Relaxed structures: amorphous SiO2/HfO2 with an oxide layer of 75% Ca and 25% Al

Each slab has the added oxide between SiO2 below and HfO2 above. Learned potentials melted, quenched and relaxed it. DFT then relaxed only its middle, for up to 12 steps.

A slab (Al2Ca6Hf24O105Si24), relaxed in r2SCAN:
161
Lattice="10.5 0 0 0 10.5 0 0 0 28" pbc="T T F"
O 9.89 1.242 5.027
O 2.17 0.05 5.067
O 4.675 0.869 5.093
O 7.197 1.579 5.27
O 4.207 8.718 5.429
O 5.341 3.475 5.548
Si 0.76 0.581 5.72
Si 3.661 10.243 5.697
Si 5.706 1.906 5.812
O 4.379 6.017 5.807
O 2.787 3.875 5.909
Si 8.631 1.666 6.02
Si 4.265 4.461 6.262
Si 4.683 7.5 6.419
O 0.191 9.733 6.427
O 1.183 1.843 6.645
O 8.65 3.185 6.609
O 0.354 4.46 6.578
O 6.298 7.531 6.681
Si 1.56 3.396 6.857
O 8.454 5.859 6.984
Si 9.352 4.511 7.213
O 8.646 0.603 7.262
O 3.704 10.429 7.322
O 5.608 1.663 7.429
Si 7.62 7.162 7.568
O 8.622 8.437 7.565
Si 9.533 9.768 7.569
O 3.813 7.754 7.775
O 4.452 4.374 7.886
Si 4.726 0.668 8.353
O 2.054 3.38 8.402
O 9.582 4.357 8.809
Si 3.236 4.366 8.99
O 10.145 10.051 9
O 7.206 6.724 9.075
O 2.789 5.872 9.162
O 5.767 10.296 9.17
Si 3.408 7.386 9.322
Ca 7.466 1.17 9.352
O 3.72 1.427 9.352
O 2.083 8.224 9.859
Si 10.049 5.004 10.277
O 3.668 3.771 10.427
O 4.572 7.561 10.355
O 5.857 2.289 10.548
O 0.569 6.232 10.46
Si 4.199 2.263 10.629
Si 7.224 6.11 10.592
Si 9.693 10.065 10.566
O 6.407 4.721 10.816
O 8.109 10.011 10.751
O 10.251 1.039 11.015
O 8.733 5.615 10.955
Si 1.115 7.679 11.04
O 0.085 3.707 11.103
O 8.195 2.693 11.243
O 10.313 8.708 11.185
Ca 5.83 9.124 11.222
Si 6.68 3.305 11.555
Si 9.774 2.436 11.671
O 6.878 7.166 11.712
O 3.876 1.624 12.023
O 1.685 7.693 12.526
Ca 8.537 8.268 12.827
O 6.215 3.171 13.075
O 9.909 2.34 13.269
O 6.425 8.924 13.58
O 9.196 10.237 13.669
Ca 5.763 6.838 13.828
Hf 4.196 2.026 13.947
Al 1.294 7.483 14.233
O 3.09 0.52 14.296
Si 9.77 1.06 14.304
O 10.037 7.247 14.304
O 3.071 3.519 14.524
O 7.733 6.037 14.505
O 2.281 6.12 14.586
Ca 7.768 3.665 14.932
Ca 7.178 10.2 15.143
O 0.583 0.93 15.282
O 5.585 1.451 15.344
Si 3.091 4.954 15.29
Si 9.103 6.35 15.285
O 8.705 1.606 15.418
O 4.684 5.369 15.385
O 1.377 8.762 15.526
Al 2.063 10.402 15.527
O 9.817 4.944 15.646
O 8.902 7.19 16.716
O 3.295 0.078 16.869
O 6.785 3.978 16.86
O 2.538 4.822 16.859
O 8.842 10.018 17.036
Hf 4.987 1.233 17.216
Hf 9.994 1.356 17.166
O 6.361 7 17.224
O 5.89 9.686 17.236
O 4.389 3.138 17.34
O 9.177 3.184 17.363
Hf 5.229 5.176 17.378
O 0.767 6.606 17.377
Hf 0.022 8.491 17.399
Hf 0.175 4.596 17.502
O 4.08 7.137 17.512
O 1.125 2.664 17.643
O 0.856 10.406 17.685
Si 5.36 8.229 17.971
O 6.65 1.479 18.41
Hf 2.79 3.33 18.597
Hf 7.656 3.388 18.597
Hf 2.419 6.538 18.607
Hf 7.872 6.743 18.615
Hf 2.58 10.104 18.717
Hf 7.686 10.159 18.683
O 1.548 8.368 18.865
O 6.63 5.12 19.032
O 9.205 5.092 18.965
O 9.151 1.253 19.075
O 3.675 1.416 19.084
O 1.425 4.835 19.134
O 3.977 5.024 19.101
O 6.628 8.373 19.148
O 9.226 8.432 19.064
O 4.189 8.872 19.084
O 2.809 3.231 20.756
O 8.06 3.225 20.752
O 2.802 6.74 20.76
O 8.054 6.735 20.753
O 2.8 10.238 20.757
O 8.051 10.236 20.751
O 0.088 3.233 20.945
O 5.337 3.233 20.944
O 0.081 6.735 20.952
O 5.329 6.736 20.954
O 0.079 10.236 20.951
O 5.328 10.234 20.953
Hf 4.216 1.485 21.24
Hf 9.466 1.485 21.237
Hf 4.22 4.982 21.241
Hf 9.472 4.981 21.235
Hf 4.214 8.486 21.245
Hf 9.465 8.486 21.238
Hf 1.553 3.233 22.339
Hf 6.805 3.23 22.336
Hf 1.551 6.735 22.342
Hf 6.804 6.733 22.338
Hf 1.549 10.236 22.341
Hf 6.801 10.233 22.338
O 2.844 1.485 22.714
O 8.094 1.48 22.71
O 2.848 4.984 22.71
O 8.099 4.979 22.704
O 2.843 8.49 22.718
O 8.095 8.485 22.708
O 0.402 1.488 22.766
O 5.654 1.486 22.765
O 0.408 4.982 22.765
O 5.66 4.981 22.765
O 0.402 8.485 22.765
O 5.655 8.484 22.768

A slab (Al2Ca6Hf24O105Si24), relaxed in r2SCAN:
161
Lattice="10.5 0 0 0 10.5 0 0 0 28" pbc="T T F"
O 2.688 8.373 5.007
O 5.634 8.903 5.047
O 8.114 7.74 5.104
O 8.917 5.226 5.339
O 0.233 7.231 5.329
O 9.83 2.774 5.552
O 2.514 5.866 5.677
Si 4.132 8.754 5.709
O 1.936 1.716 5.827
O 7.098 3.295 5.756
Si 9.237 6.753 5.767
Si 1.753 7.309 5.854
Si 7.04 8.724 5.851
O 4.581 2.198 6.017
O 4.945 4.82 5.998
Si 8.638 3.799 6.053
O 7.721 10.191 6.07
O 3.812 10.216 6.317
O 10.269 0.332 6.423
Si 0.407 1.832 6.379
Si 5.612 3.394 6.421
Si 3.354 1.25 6.528
Si 3.883 5.871 6.572
O 4.424 7.41 6.597
Si 8.854 0.055 7.183
O 9.16 6.843 7.39
O 6.888 8.104 7.373
O 1.863 7.658 7.474
O 8.757 3.938 7.679
O 0.353 2.418 7.917
O 8.46 1.379 8.033
O 5.71 3.415 8.025
O 3.043 1.366 8.097
O 3.432 5.638 8.127
Si 8.254 7.881 8.244
O 9.001 9.326 8.227
Si 9.342 2.672 8.511
Si 2.546 6.866 8.752
O 3.417 8.166 9.25
Si 3.585 1.4 9.601
Si 5.66 3.705 9.588
O 8.216 7.342 9.725
O 1.515 6.418 9.842
O 4.543 0.026 9.881
O 5.635 5.274 9.947
O 4.479 2.683 10.046
O 9.356 2.77 10.132
Si 4.323 8.921 10.265
O 6.865 3.032 10.445
O 5.703 8.066 10.418
O 2.429 1.499 10.697
Ca 10.201 7.163 10.73
Si 5.746 6.512 11.002
Si 8.261 3.11 11.289
Ca 5.991 0.698 11.668
O 4.277 6.424 11.814
O 3.74 9.009 11.809
O 8.608 4.435 12.068
O 6.81 6.318 12.16
Si 2.657 1.74 12.302
O 0.572 8.478 12.314
O 7.837 1.893 12.408
Si 3.885 7.69 12.73
O 4.101 1.194 12.797
O 1.316 1.061 12.858
O 2.572 3.292 12.945
O 6.577 9.8 13.239
Hf 7.686 5.391 13.697
O 2.584 7.362 13.654
Si 1.263 8.431 13.709
O 5.069 7.807 13.882
Si 7.977 1.814 14.077
Si 6.59 8.529 14.191
O 7.889 7.492 14.317
O 9.187 0.821 14.434
Si 1.942 3.407 14.439
O 8.296 3.362 14.441
O 0.347 3.01 14.451
O 2.012 9.691 14.529
Hf 0.642 0.793 14.645
Ca 4.5 0.34 14.843
O 0.163 8.18 14.9
O 6.214 5.186 14.951
Ca 4.136 5.934 15.029
O 6.745 1.494 15.135
O 9.292 5.485 15.102
O 2.199 4.808 15.178
O 2.414 2.037 15.297
Al 9.691 3.804 15.54
Al 9.445 7.159 15.587
O 6.271 9.009 15.724
O 0.641 0.493 16.768
Ca 1.688 8.797 16.791
O 0.298 6.722 16.928
O 3.323 0.2 17.048
O 8.632 3.391 16.978
O 0.527 3.647 16.959
O 3.136 6.859 16.961
O 8.352 7.377 17.031
Ca 7.141 5.168 17.081
O 8.54 0.042 17.164
Hf 7.326 1.772 17.161
O 3.127 3.658 17.332
Hf 2.068 1.865 17.429
Hf 1.74 5.302 17.359
Hf 7.181 9.059 17.522
O 5.985 3.097 17.718
O 6.095 0.382 17.929
O 5.427 5.578 18.367
O 5.497 8.542 18.485
Hf 9.916 0.149 18.647
O 0.279 8.853 18.603
Hf 9.776 3.607 18.735
Hf 4.483 3.803 18.741
Hf 4.159 7.074 18.707
Hf 9.707 7.066 18.686
Hf 4.336 10.374 18.717
O 0.581 1.881 18.911
O 0.45 5.304 18.972
O 3.411 1.787 19.122
O 8.424 1.859 19.098
O 8.425 5.296 19.096
O 3.01 5.369 19.195
O 3.057 8.825 19.173
O 8.315 8.787 19.223
O 4.297 0.07 20.824
O 9.546 0.072 20.823
O 4.292 3.58 20.822
O 9.543 3.572 20.824
O 4.298 7.072 20.822
O 9.547 7.075 20.821
O 1.77 0.074 21.019
O 7.02 0.073 21.015
O 1.767 3.573 21.019
O 7.017 3.574 21.018
O 1.773 7.075 21.013
O 7.022 7.075 21.021
Hf 2.883 1.824 21.308
Hf 8.134 1.824 21.308
Hf 2.886 5.325 21.306
Hf 8.134 5.324 21.307
Hf 2.889 8.825 21.307
Hf 8.139 8.824 21.309
Hf 0.301 0.071 22.407
Hf 5.554 0.072 22.406
Hf 0.297 3.572 22.408
Hf 5.546 3.574 22.405
Hf 0.304 7.074 22.403
Hf 5.551 7.073 22.407
O 1.447 1.823 22.835
O 4.257 1.829 22.776
O 6.697 1.822 22.831
O 9.506 1.825 22.78
O 1.447 5.324 22.829
O 4.254 5.327 22.782
O 6.696 5.322 22.832
O 9.507 5.327 22.778
O 1.454 8.822 22.83
O 4.262 8.823 22.782
O 6.703 8.825 22.833
O 9.513 8.825 22.781

A slab (Al2Ca6Hf24O105Si24), relaxed in r2SCAN:
161
Lattice="10.5 0 0 0 10.5 0 0 0 29" pbc="T T F"
O 8.064 9.692 5.428
O 6.904 7.275 5.669
O 8.141 2.042 5.869
O 1.685 6.778 5.939
O 9.667 7.594 5.943
O 1.143 9.414 5.933
O 4.306 6.373 6.066
Si 8.178 8.204 6.133
O 1.596 1.596 6.247
O 2.412 4.269 6.307
Si 8.206 0.493 6.423
Si 0.683 7.931 6.467
O 10.346 3.455 6.622
Si 2.838 5.842 6.593
Si 5.647 7.048 6.721
Si 0.858 0.258 6.815
O 9.749 0.4 6.937
Si 1.409 3.101 6.88
Si 8.802 3.103 6.946
O 8.108 4.556 7.121
O 6.993 0.261 7.518
O 5.395 8.51 7.451
O 7.948 8.412 7.754
O 6.148 6.028 7.87
O 0.767 7.976 8.097
O 2.857 6.079 8.187
Si 6.639 9.309 8.186
O 8.52 2.298 8.342
O 1.36 10.481 8.338
Si 7.375 5.182 8.438
O 1.627 2.932 8.467
Si 0.899 9.18 9.188
O 10.369 4.774 9.305
O 6.852 3.969 9.372
O 4.396 4.454 9.383
O 8.25 6.164 9.361
Si 3.303 5.566 9.636
Ca 3.334 1.018 9.822
Si 1.009 3.758 9.755
O 6.618 9.53 9.755
O 5.215 2.041 10.002
Si 5.49 3.597 10.209
O 2.079 8.82 10.23
O 10.129 9.369 10.191
Ca 8.132 2.236 10.391
O 2.143 4.715 10.431
Si 9.373 5.563 10.359
O 3.8 6.861 10.449
O 0.476 2.6 10.774
O 4.296 9.594 10.778
O 10.119 6.858 11.002
Si 3.347 8.273 11.092
Si 5.887 9.661 11.181
O 8.837 4.478 11.384
Si 9.914 8.383 11.507
O 5.657 4.068 11.737
O 2.599 1.437 11.823
O 6.451 0.427 11.973
O 6.016 8.308 12.044
Si 1.225 2.133 12.186
O 8.492 8.666 12.181
O 3.264 8.033 12.659
O 0.49 8.691 12.686
O 1.612 3.46 13.014
O 0.161 1.323 13.126
Ca 3.906 3.429 13.078
Ca 7.494 4.621 13.141
Si 7.22 8.302 13.142
O 8.079 1.688 13.35
Si 6.652 0.851 13.667
O 5.387 1.898 13.75
O 7.292 6.858 13.803
O 2.669 5.686 13.882
O 10.361 6.462 13.918
Si 9.489 1.989 14.13
O 9.599 3.606 14.141
Si 3.226 7.2 14.089
Si 0.406 7.946 14.149
O 6.922 9.666 14.08
Hf 0.801 4.797 14.259
O 1.944 8.058 14.777
O 4.602 7.234 14.895
O 6.194 4.464 15.064
O 10.008 8.748 15.198
O 6.726 1.039 15.453
O 9.768 1.273 15.535
O 3.528 2.927 15.538
Ca 1.098 10.447 15.51
Hf 5.532 2.748 15.774
Hf 6.361 6.457 15.776
O 7.278 8.23 16.122
O 0.984 4.466 16.172
Al 6.922 9.939 16.187
O 8.381 6.064 16.63
Al 2.286 3.374 16.678
Hf 9.171 8.013 17.054
O 1.234 2.054 17.32
O 8.339 10.162 17.307
O 0.328 9.881 17.48
O 6.063 2.772 17.632
O 8.889 3.063 17.584
O 5.648 6.308 17.572
O 0.149 6.727 17.576
O 5.759 9.95 17.578
Hf 9.68 1.238 17.732
Hf 9.76 4.918 17.777
O 2.928 3.891 18.212
O 2.902 8.616 18.619
O 8.1 8.041 18.854
Ca 1.93 6.438 19.028
Hf 4.4 9.87 19.044
Hf 7.227 3.127 19.144
O 8.234 4.986 19.117
O 2.944 0.779 19.2
Hf 6.729 6.403 19.194
Hf 1.337 9.733 19.192
Hf 7.291 9.958 19.198
O 8.25 1.232 19.282
Hf 1.899 2.609 19.271
O 0.516 4.358 19.404
O 0.35 1.128 19.6
O 5.641 8.29 19.731
O 5.71 0.793 19.766
O 5.84 4.588 19.764
O 0.445 8.133 19.788
O 1.685 2.837 21.334
O 6.941 2.833 21.342
O 1.69 6.332 21.334
O 6.941 6.327 21.339
O 1.685 9.83 21.333
O 6.935 9.836 21.341
O 4.411 2.833 21.527
O 9.661 2.837 21.538
O 4.413 6.333 21.535
O 9.662 6.336 21.531
O 4.409 9.835 21.536
O 9.655 9.833 21.526
Hf 0.271 1.083 21.814
Hf 5.526 1.085 21.825
Hf 0.276 4.587 21.819
Hf 5.528 4.582 21.822
Hf 0.275 8.086 21.816
Hf 5.524 8.084 21.822
Hf 2.938 2.832 22.918
Hf 8.189 2.834 22.929
Hf 2.938 6.332 22.922
Hf 8.191 6.333 22.924
Hf 2.935 9.833 22.92
Hf 8.189 9.832 22.922
O 1.639 1.083 23.287
O 4.08 1.087 23.346
O 6.892 1.087 23.301
O 9.334 1.079 23.342
O 1.64 4.588 23.297
O 4.082 4.579 23.341
O 6.892 4.583 23.3
O 9.335 4.588 23.347
O 1.642 8.085 23.291
O 4.083 8.082 23.346
O 6.894 8.083 23.292
O 9.336 8.086 23.344

A slab (Al2Ca6Hf24O105Si24), relaxed in r2SCAN:
161
Lattice="10.5 0 0 0 10.5 0 0 0 29" pbc="T T F"
O 3.106 8.949 5.455
O 0.48 10.253 5.484
O 5.95 8.423 5.606
O 4.925 0.256 5.936
O 8.492 9.428 6.043
Si 4.584 9.181 6.133
O 8.967 1.576 6.185
Si 1.683 9.349 6.178
O 7.892 6.78 6.281
Si 9.61 0.079 6.363
Si 7.364 8.308 6.451
O 0.907 7.991 6.572
O 6.48 2.259 6.699
O 8.209 4.13 6.875
O 10.202 5.732 6.994
Si 5.309 1.259 7.14
Si 8.014 2.541 7.107
Si 8.597 5.654 7.225
O 3.987 2.076 7.508
O 2.145 10.183 7.49
Si 0.682 6.831 7.65
O 4.511 8.769 7.727
O 10.131 0.107 7.92
O 2.105 6.207 8.022
O 7.072 8.589 8.034
O 5.833 0.377 8.403
Si 1.116 0.447 8.483
O 1.533 2.036 8.468
O 8.243 2.182 8.679
Si 3.064 2.583 8.707
Si 5.747 9.278 8.673
O 3.358 4.165 8.774
O 8.265 6.064 8.775
O 0.012 7.313 9.055
Si 2.675 5.5 9.341
Si 9.167 7.002 9.949
O 0.972 10.452 10.027
O 3.443 1.834 10.08
Si 7.539 2.488 10.137
O 5.95 2.348 10.228
O 5.609 8.924 10.203
O 1.537 4.973 10.335
O 3.688 6.404 10.276
O 7.894 4.007 10.617
O 1.842 8.119 10.598
O 7.744 6.863 10.944
O 9.683 8.482 10.895
Si 0.692 9.175 10.955
Si 4.646 1.947 11.163
O 9.752 5.775 11.215
O 8.135 1.457 11.261
Si 2.999 7.35 11.409
Si 8.124 5.338 11.457
Si 5.211 9.368 11.704
O 4.782 0.422 11.761
Al 0.888 5.385 11.841
O 3.942 8.415 12.138
O 4.351 2.992 12.291
O 1.049 9.59 12.535
O 2.175 6.473 12.553
Ca 8.36 8.364 12.763
O 6.358 9.119 12.758
Si 8.306 1.37 12.862
O 7.767 5.199 12.988
O 9.331 0.086 13.107
O 0.935 4.182 13.103
O 9.178 2.696 13.343
Ca 3.511 4.562 13.394
O 5.221 5.846 13.559
Si 0.354 0.043 13.662
O 0.978 1.594 13.686
Si 0.162 3.037 13.912
O 7.196 1.183 13.951
Si 6.561 5.261 14.123
O 9.964 7.478 14.263
O 6.471 3.696 14.675
Ca 5.678 10.097 14.7
Ca 1.86 8.081 14.803
O 4.646 1.596 15.036
O 0.641 10.015 15.145
O 7.283 6.064 15.313
Ca 2.541 1.136 15.465
Si 5.289 2.948 15.53
O 10.47 3.355 15.476
O 3.553 9.466 15.523
O 7.526 8.917 15.608
Ca 8.263 2.279 15.685
O 4.039 4.001 15.658
Hf 8.755 7.264 15.72
O 6.081 2.72 16.989
O 9.545 5.933 17.115
O 1.828 8.226 17.217
O 5.534 0.102 17.302
O 9.02 0.56 17.303
O 1.983 2.953 17.28
O 1.955 5.495 17.309
O 5.49 8.103 17.339
O 9.134 8.401 17.444
O 2.03 0.272 17.465
Hf 0.214 4.181 17.516
Hf 3.774 9.323 17.522
O 8.686 3.45 17.596
Hf 3.577 4.285 17.639
Hf 7.189 9.34 17.597
O 5.561 5.101 17.716
Hf 0.296 9.57 17.734
Al 7.023 4.057 18.143
Hf 5.522 1.421 18.867
Hf 2.028 1.641 18.911
Hf 8.907 1.728 18.947
O 3.893 2.686 18.872
Hf 5.516 6.761 18.878
Hf 9.114 6.839 18.942
Hf 1.948 6.851 18.875
O 0.216 2.728 18.99
O 3.695 7.887 19.018
O 7.291 7.878 19.039
O 0.298 8.055 19.22
O 3.802 0.161 19.315
O 7.28 0.155 19.303
O 7.066 2.696 19.312
O 0.245 5.41 19.326
O 7.451 5.393 19.309
O 0.254 0.238 19.356
O 3.635 5.432 19.357
O 2.013 1.316 21.005
O 5.514 1.315 21.009
O 9.014 1.317 21.009
O 2.015 6.568 21.014
O 5.514 6.563 21.012
O 9.018 6.568 21.011
O 2.018 4.04 21.204
O 5.516 4.037 21.205
O 9.017 4.04 21.209
O 2.017 9.289 21.207
O 5.517 9.287 21.203
O 9.016 9.289 21.205
Hf 0.267 5.155 21.496
Hf 3.767 5.154 21.494
Hf 7.267 5.152 21.494
Hf 0.266 10.403 21.49
Hf 3.768 10.401 21.489
Hf 7.268 10.403 21.492
Hf 2.017 2.565 22.591
Hf 5.516 2.565 22.595
Hf 9.017 2.565 22.595
Hf 2.015 7.817 22.599
Hf 5.516 7.816 22.595
Hf 9.016 7.817 22.596
O 0.266 1.27 22.962
O 3.766 1.27 22.96
O 7.267 1.269 22.966
O 0.269 3.71 23.019
O 3.766 3.711 23.019
O 7.265 3.711 23.021
O 0.265 6.522 22.97
O 3.768 6.52 22.967
O 7.267 6.52 22.965
O 0.266 8.964 23.018
O 3.768 8.962 23.02
O 7.265 8.962 23.02

A slab (Al2Ca6Hf24O105Si24), relaxed in r2SCAN:
161
Lattice="10.5 0 0 0 10.5 0 0 0 28" pbc="T T F"
O 5.563 3.87 5.074
O 8.309 4.967 5.088
O 2.836 3.386 5.308
O 0.028 6.51 5.348
O 0.514 9.245 5.464
O 0.252 3.848 5.572
O 1.137 1.319 5.766
Si 7.028 4.199 5.776
Si 9.777 5.136 5.81
O 6.629 0.207 5.969
O 9.182 0.542 5.987
O 7.637 2.713 5.984
Si 1.472 2.885 6.045
Si 4.324 3.213 5.95
O 4.456 1.588 6.079
O 4.326 9.26 6.128
Si 0.607 7.782 6.178
Si 0.201 0.11 6.299
Si 5.103 0.162 6.521
Si 7.81 1.194 6.484
O 2.194 7.564 6.496
O 6.644 5.121 7.071
Si 3.623 8.075 7.067
O 4.559 6.758 7.28
O 4.365 4.037 7.373
O 9.522 5.233 7.397
O 10.154 7.907 7.501
O 1.792 2.909 7.636
Si 5.218 5.362 7.839
O 0.399 10.289 7.92
O 5.194 0.178 8.128
O 7.838 1.337 8.086
O 3.38 8.829 8.492
Si 10.381 8.952 8.733
Si 9.503 4.697 8.955
O 8.73 8.924 9.089
Si 1.596 2.928 9.196
O 8.268 3.668 9.17
Si 4.678 9.595 9.198
O 0.236 3.752 9.379
O 6.063 8.694 9.408
Si 8.167 2.073 9.463
O 5.376 5.4 9.465
O 1.548 1.433 9.802
O 9.451 1.23 9.938
O 2.765 3.741 9.932
O 9.527 5.899 10.047
Si 7.502 8.965 10.077
O 0.509 9.462 10.164
Si 0.325 0.597 10.466
O 6.99 1.848 10.514
O 4.183 10.139 10.596
Si 5.392 5.332 11.126
O 1.323 5.511 11.327
Si 2.457 4.367 11.405
Si 10.236 5.914 11.576
O 7.643 9.347 11.551
O 3.83 5.192 11.711
O 6.179 4.035 11.751
O 5.878 6.661 11.869
O 0.308 0.99 12.031
Si 6.494 2.42 11.962
O 10.207 7.481 12.028
Si 4.296 0.29 12.106
O 5.01 1.727 12.109
O 2.016 3.123 12.349
O 2.761 0.537 12.528
O 9.568 4.946 12.643
Ca 3.597 7.724 12.59
Si 1.597 1.622 12.821
O 4.938 9.683 13.057
O 7.359 2.008 13.217
Ca 6.86 8.326 13.351
Si 0.052 7.833 13.639
O 1.598 7.229 13.759
O 0.015 9.332 14.165
O 1.138 1.519 14.348
Ca 5.769 5.243 14.314
Ca 9.278 0.69 14.424
Al 9.483 5.213 14.448
O 4.305 6.963 14.403
O 9.418 6.99 14.447
Ca 5.915 0.983 14.755
O 3.745 4.45 14.785
O 7.431 9.754 14.912
O 7.887 4.602 14.989
O 3.962 1.838 15.133
O 0.629 4.833 15.117
Hf 2.594 6.07 15.15
Al 2.407 1.267 15.514
O 6.083 2.576 16.511
Hf 4.121 3.442 16.508
O 2.662 7.612 16.586
O 9.202 0.118 16.711
O 2.069 2.518 16.692
O 9.352 2.735 16.672
O 2.447 10.42 16.659
O 5.675 5.036 16.755
Ca 0.425 9.073 16.78
Hf 7.486 9.388 16.889
O 5.599 10.47 16.857
Hf 7.644 4.006 16.96
O 2.457 5.022 16.963
O 9.382 5.232 16.998
Hf 0.529 3.948 17.075
O 5.916 7.947 17.155
Hf 4.099 9.027 17.322
O 8.725 7.964 17.392
Hf 9.33 1.346 18.322
Hf 5.866 1.379 18.348
O 4.065 2.333 18.298
Hf 2.193 1.222 18.431
Hf 5.621 6.295 18.375
Hf 2.354 6.458 18.429
O 0.677 7.579 18.4
O 7.581 2.522 18.546
Hf 9.479 6.526 18.468
O 0.532 2.469 18.614
O 7.49 5.397 18.74
O 4.002 7.663 18.77
O 7.492 10.412 18.759
O 0.563 10.45 18.792
O 0.625 5.102 18.854
O 4.065 5.135 18.915
O 3.928 10.335 18.865
O 2.284 1.062 20.5
O 5.789 1.06 20.499
O 9.287 1.064 20.5
O 2.293 6.313 20.513
O 5.792 6.312 20.513
O 9.294 6.317 20.519
O 2.288 3.786 20.705
O 5.791 3.785 20.702
O 9.29 3.789 20.708
O 2.292 9.033 20.697
O 5.79 9.031 20.698
O 9.291 9.035 20.706
Hf 0.541 4.903 21.001
Hf 4.04 4.901 20.993
Hf 7.54 4.903 20.999
Hf 4.041 10.149 20.98
Hf 7.54 10.148 20.984
Hf 0.542 10.151 20.982
Hf 2.287 2.311 22.088
Hf 5.788 2.311 22.087
Hf 9.287 2.311 22.089
Hf 2.294 7.566 22.095
Hf 5.791 7.564 22.096
Hf 9.293 7.568 22.102
O 0.536 1.016 22.457
O 4.039 1.018 22.451
O 7.537 1.016 22.456
O 0.538 3.457 22.522
O 4.038 3.458 22.517
O 7.537 3.458 22.521
O 0.548 6.27 22.477
O 4.044 6.269 22.468
O 7.541 6.269 22.474
O 0.545 8.714 22.515
O 4.042 8.714 22.516
O 7.539 8.712 22.517

A slab (Al2Ca6Hf24O105Si24), relaxed in r2SCAN:
161
Lattice="10.5 0 0 0 10.5 0 0 0 29" pbc="T T F"
O 8.124 0.929 5.476
O 7.974 6.078 5.62
O 0.269 1.223 5.748
O 9.106 3.44 5.677
O 7.489 8.835 5.693
O 5.513 0.102 5.789
Si 9.298 1.867 6.114
Si 7.098 10.354 6.138
O 2.879 0.58 6.288
O 4.642 2.486 6.381
Si 8.251 4.642 6.399
O 5.643 7.14 6.413
Si 7.268 7.373 6.373
O 6.774 4.021 6.598
O 4.247 4.987 6.635
O 1.047 9.253 6.553
Si 1.318 0.357 6.668
Si 4.408 0.924 6.673
O 2.831 7.26 6.732
Si 5.257 3.793 7.067
Si 4.265 6.544 7.055
Si 1.547 7.996 7.459
O 7.22 0.104 7.75
O 9.171 1.807 7.734
O 0.276 7.023 7.742
O 9.016 5.047 7.788
O 8.074 7.434 7.807
O 1.049 0.831 8.205
O 4.71 0.629 8.263
Si 9.333 6.546 8.362
O 5.75 8.758 8.566
O 5.366 3.629 8.68
O 4.401 6.579 8.677
Si 6.03 10.327 8.803
Si 10.263 1.562 8.887
O 2.059 8.61 8.866
O 2.837 3.448 9.24
O 0.263 2.921 9.624
Si 5.218 7.616 9.586
O 9.5 0.541 9.91
Si 4.345 3.348 9.926
O 9.118 6.568 9.984
O 6.766 0.183 10.222
Si 1.623 3.429 10.345
O 6.431 6.907 10.326
Si 2.621 8.783 10.344
O 4.353 1.824 10.567
O 4.168 8.363 10.58
O 2.404 10.334 10.706
Si 8.193 0.684 10.903
O 1.392 4.901 11.035
Si 7.764 6.249 10.977
O 4.535 4.373 11.142
O 1.626 7.734 11.11
O 7.495 4.671 11.15
O 8.141 2.236 11.315
Si 3.166 1.103 11.418
O 1.997 2.293 11.507
Ca 9.887 8.337 11.779
Si 1.778 6.269 11.901
Si 7.54 3.444 12.217
O 8.584 10.244 12.155
O 8.117 7.073 12.282
O 3.287 6.245 12.389
O 3.787 0.383 12.708
Si 4.233 4.895 12.729
O 6.167 2.755 12.851
O 0.632 6.528 12.986
O 5.566 5.483 13.399
O 3.277 3.9 13.522
O 8.425 3.871 13.482
Ca 6.483 7.38 13.795
Al 9.17 0.032 13.87
O 0.102 1.132 13.924
Ca 1.209 3.329 13.98
O 9.87 8.848 13.952
Si 4.074 10.363 14.244
O 7.492 0.911 14.305
Si 6.198 1.972 14.261
O 5.02 9.084 14.52
O 4.885 1.201 14.795
Hf 10.346 7.047 14.816
O 2.603 10.188 14.912
O 10.405 5.002 15.011
O 8.408 6.677 15.278
Hf 8.528 4.593 15.354
Hf 0.947 0.499 15.622
O 6.635 2.895 15.557
O 9.334 0.011 15.812
O 1.59 2.284 16.12
Hf 7.976 1.354 16.33
O 9.218 2.913 16.313
O 0.771 7.662 16.467
Ca 5.32 8.717 16.97
O 7.754 4.769 17.444
O 7.061 10.314 17.368
Ca 8.8 8.671 17.519
O 0.68 10.076 17.516
Ca 5.613 3.509 17.609
O 3.521 9.893 17.571
O 3.419 4.285 17.671
O 0.122 4.639 17.734
O 3.756 7.211 17.737
Hf 1.656 3.274 17.894
O 6.834 7.455 17.936
Hf 2.093 8.444 17.852
Al 9.065 3.512 18.122
O 7.717 2.223 18.26
O 10.321 2.296 18.626
O 5.244 1.726 18.911
O 2.204 1.706 19.031
Hf 7.374 6.004 19.041
Hf 3.544 5.723 19.058
O 9.161 7.098 19.106
Hf 3.765 0.443 19.223
Hf 6.973 0.595 19.234
O 1.767 7.028 19.239
Hf 0.351 0.535 19.251
Hf 0.151 5.852 19.307
O 5.483 5.049 19.45
O 8.952 10.169 19.533
O 1.9 4.501 19.724
O 8.951 4.489 19.718
O 1.971 9.677 19.714
O 5.462 9.763 19.727
O 0.204 0.483 21.346
O 3.704 0.49 21.343
O 7.204 0.49 21.345
O 3.705 5.741 21.348
O 0.208 5.733 21.35
O 7.204 5.742 21.35
O 0.206 3.207 21.541
O 3.705 3.215 21.544
O 7.208 3.216 21.538
O 0.205 8.457 21.531
O 3.706 8.463 21.545
O 7.204 8.464 21.544
Hf 1.955 4.328 21.833
Hf 5.456 4.332 21.829
Hf 8.959 4.33 21.832
Hf 1.954 9.577 21.825
Hf 5.454 9.58 21.83
Hf 8.956 9.579 21.826
Hf 0.204 1.739 22.931
Hf 3.704 1.742 22.929
Hf 7.205 1.746 22.927
Hf 0.205 6.994 22.93
Hf 3.704 6.992 22.934
Hf 7.204 6.995 22.935
O 1.954 0.447 23.297
O 8.954 0.449 23.298
O 5.452 0.452 23.3
O 1.958 5.7 23.304
O 5.453 5.701 23.302
O 8.955 5.702 23.303
O 1.953 2.889 23.361
O 5.457 2.892 23.353
O 8.955 2.891 23.358
O 1.95 8.142 23.356
O 5.455 8.143 23.362
O 8.959 8.144 23.354
